Relaxed crystal structures

Rb2PtCl6 (Fm-3m), relaxed in r2SCAN+rVV10:
{"group": "Fm-3m", "cell": {"a": 9.823}, "sites": [["Rb", "8c", 0.25, 0.25, 0.25], ["Pt", "4a", 0, 0, 0], ["Cl", "24e", 0.2374, 0, 0]]}

Tl2PdCl6 (Fm-3m), relaxed in r2SCAN+rVV10:
{"group": "Fm-3m", "cell": {"a": 9.669}, "sites": [["Tl", "8c", 0.25, 0.25, 0.25], ["Pd", "4a", 0, 0, 0], ["Cl", "24e", 0.2403, 0, 0]]}

Ag2PtCl6 (R-3), relaxed in r2SCAN+rVV10:
{"group": "R-3", "cell": {"a": 6.539, "c": 16.133}, "sites": [["Ag", "6c", 0, 0, 0.2823], ["Pt", "3a", 0, 0, 0], ["Cl", "18f", 0.2675, -0.0448, 0.0826]]}

Ag2PdCl6 (R-3), relaxed in r2SCAN+rVV10:
{"group": "R-3", "cell": {"a": 6.502, "c": 16.11}, "sites": [["Ag", "6c", 0, 0, 0.2748], ["Pd", "3a", 0, 0, 0], ["Cl", "18f", 0.2687, -0.0463, 0.0828]]}

Cu2PtCl6 (R-3), relaxed in r2SCAN+rVV10:
{"group": "R-3", "cell": {"a": 6.171, "c": 17.108}, "sites": [["Cu", "6c", 0, 0, 0.2584], ["Pt", "3a", 0, 0, 0], ["Cl", "18f", 0.3024, -0.0169, 0.0801]]}

Rb2NiCl6 (Fm-3m), relaxed in r2SCAN:
{"group": "Fm-3m", "cell": {"a": 9.821}, "sites": [["Rb", "8c", 0.25, 0.25, 0.25], ["Ni", "4a", 0, 0, 0], ["Cl", "24e", 0.2276, 0, 0]]}

Rb2NiCl6 (P-3m1), relaxed in r2SCAN+rVV10:
{"group": "P-3m1", "cell": {"a": 6.729, "c": 5.801}, "sites": [["Rb", "2d", "1/3", "2/3", 0.7477], ["Ni", "1a", 0, 0, 0], ["Cl", "6i", 0.1575, -0.1575, 0.2191]]}

Rb2NiCl6 (P63mc), relaxed in r2SCAN+rVV10:
{"group": "P6_3mc", "cell": {"a": 6.807, "c": 11.188}, "sites": [["Rb", "2b", "1/3", "2/3", 0.875], ["Rb", "2a", 0, 0, 0.1237], ["Ni", "2b", "1/3", "2/3", 0.2516], ["Cl", "6c", 0.1772, -0.1772, 0.3651], ["Cl", "6c", 0.4868, -0.4868, 0.1354]]}
